Relaxed structures: Im-3m Li(110) on Pnma YFeO3(100)

9 cells of Li(110) on 2 of YFeO3(100), with [1-1-1] along [01-1]; the film is strained by +2.7% and +0.8% in the plane and −1.6% along its normal. The learned potential PET-MAD placed the film on the substrate, for up to three pairs of terminations. DFT then relaxed up to 6 Å on each side of the interface, with the rest of the substrate held and the rest of the film rigid, and the same atoms of each slab alone.

The strained slab of Im-3m Li(110) alone (Li45), relaxed in r2SCAN+rVV10:
45
Lattice="5.2531 7.5678 0 -5.2531 7.5678 0 0 0 23.04" pbc="T T F"
Li -0.081 0.533 6.799
Li 1.67 3.056 6.799
Li -1.249 3.897 6.799
Li 3.421 5.578 6.799
Li 0.503 6.419 6.799
Li -2.416 7.26 6.799
Li 2.254 8.942 6.799
Li -0.665 9.783 6.799
Li 1.086 12.305 6.799
Li -0.66 2.215 9.134
Li 1.091 4.738 9.134
Li -1.828 5.578 9.134
Li 2.841 7.26 9.134
Li -0.077 8.101 9.134
Li -2.995 8.942 9.134
Li 1.674 10.624 9.134
Li -1.244 11.465 9.134
Li 0.507 13.987 9.134
Li -0.077 0.532 11.517
Li 1.674 3.054 11.517
Li -1.244 3.895 11.517
Li 3.425 5.577 11.517
Li 0.506 6.418 11.517
Li -2.412 7.259 11.517
Li 2.258 8.94 11.517
Li -0.661 9.781 11.517
Li 1.09 12.304 11.517
Li -0.661 2.215 13.904
Li 1.09 4.737 13.904
Li -1.828 5.578 13.904
Li 2.841 7.26 13.904
Li -0.077 8.101 13.904
Li -2.995 8.941 13.904
Li 1.674 10.623 13.904
Li -1.244 11.464 13.904
Li 0.507 13.987 13.904
Li -0.08 0.533 16.241
Li 1.671 3.055 16.241
Li -1.248 3.896 16.241
Li 3.422 5.578 16.241
Li 0.504 6.419 16.241
Li -2.415 7.26 16.241
Li 2.255 8.941 16.241
Li -0.664 9.782 16.241
Li 1.087 12.305 16.241
